Relaxed surfaces of ZrPt2Sn3 (Pn-3m)

Miller indices refer to the conventional cell with roughly a = 6.4 Å. A slab's termination, or an adsorbate's site, needn't be the most stable one. Unless it was free, the lattice is the bulk crystal's, which may come from another functional.

A (111) slab (8 Pt, 12 Sn and 4 Zr atoms), relaxed in RPBE:
24
Lattice="9.2175 0 0 4.6088 7.9826 0 0 0 20.6446" pbc="T T F"
Sn 4.609 0.071 7.443
Sn 2.366 3.956 7.443
Sn 6.852 3.956 7.443
Zr 0 0 7.733
Pt 9.218 5.322 8.496
Pt 2.3 1.328 8.551
Pt 6.918 1.328 8.551
Pt 4.609 5.327 8.551
Sn 9.218 2.688 9.299
Sn 6.937 6.639 9.299
Sn 11.498 6.639 9.299
Zr 4.609 2.661 9.45
Zr 9.218 5.322 11.195
Sn 2.328 1.344 11.345
Sn 6.89 1.344 11.345
Sn 4.609 5.295 11.345
Pt 4.609 2.661 12.149
Pt 9.218 2.656 12.093
Pt 6.909 6.655 12.093
Pt 11.527 6.655 12.093
Zr 0 0 12.912
Sn 6.975 4.027 13.202
Sn 11.461 4.027 13.202
Sn 9.218 7.912 13.202

A (111) slab with H added as an adsorbate (1 H, 8 Pt, 12 Sn and 4 Zr atoms), relaxed in RPBE with the first 12 atoms held:
25
Lattice="9.2175 0 0 4.6088 7.9826 0 0 0 20.6446" pbc="T T F"
Sn 4.609 0.071 6.193
Sn 2.366 3.956 6.193
Sn 6.852 3.956 6.193
Zr 0 0 6.483
Pt 9.218 5.322 7.246
Pt 2.3 1.328 7.301
Pt 6.918 1.328 7.301
Pt 4.609 5.327 7.301
Sn 9.218 2.688 8.049
Sn 6.937 6.639 8.049
Sn 11.498 6.639 8.049
Zr 4.609 2.661 8.2
Zr 9.218 5.322 9.945
Sn 2.319 1.339 10.104
Sn 6.899 1.339 10.104
Sn 4.609 5.305 10.104
Pt 9.218 2.683 10.832
Pt 6.933 6.641 10.832
Pt 11.502 6.641 10.832
Pt 4.609 2.661 10.904
Zr 0 0 11.775
Sn 6.959 4.018 11.919
Sn 11.476 4.018 11.919
Sn 9.218 7.93 11.919
H 0 0 13.636

A (111) slab with H added as an adsorbate (1 H, 8 Pt, 12 Sn and 4 Zr atoms), relaxed in RPBE with the first 12 atoms held:
25
Lattice="9.2175 0 0 4.6088 7.9826 0 0 0 20.6446" pbc="T T F"
Sn 4.609 0.071 6.193
Sn 2.366 3.956 6.193
Sn 6.852 3.956 6.193
Zr 0 0 6.483
Pt 9.218 5.322 7.246
Pt 2.3 1.328 7.301
Pt 6.918 1.328 7.301
Pt 4.609 5.327 7.301
Sn 9.218 2.688 8.049
Sn 6.937 6.639 8.049
Sn 11.498 6.639 8.049
Zr 4.609 2.661 8.2
Zr 9.218 5.291 9.933
Sn 2.323 1.352 10.095
Sn 6.894 1.352 10.095
Sn 4.609 5.29 10.069
Pt 6.915 6.648 10.822
Pt 11.52 6.648 10.822
Pt 4.609 2.66 10.892
Pt 9.218 2.688 10.931
Zr 4.609 7.945 11.655
Sn 9.218 7.903 11.929
Sn 6.908 4.088 11.985
Sn 11.527 4.088 11.985
H 9.218 1.909 12.486
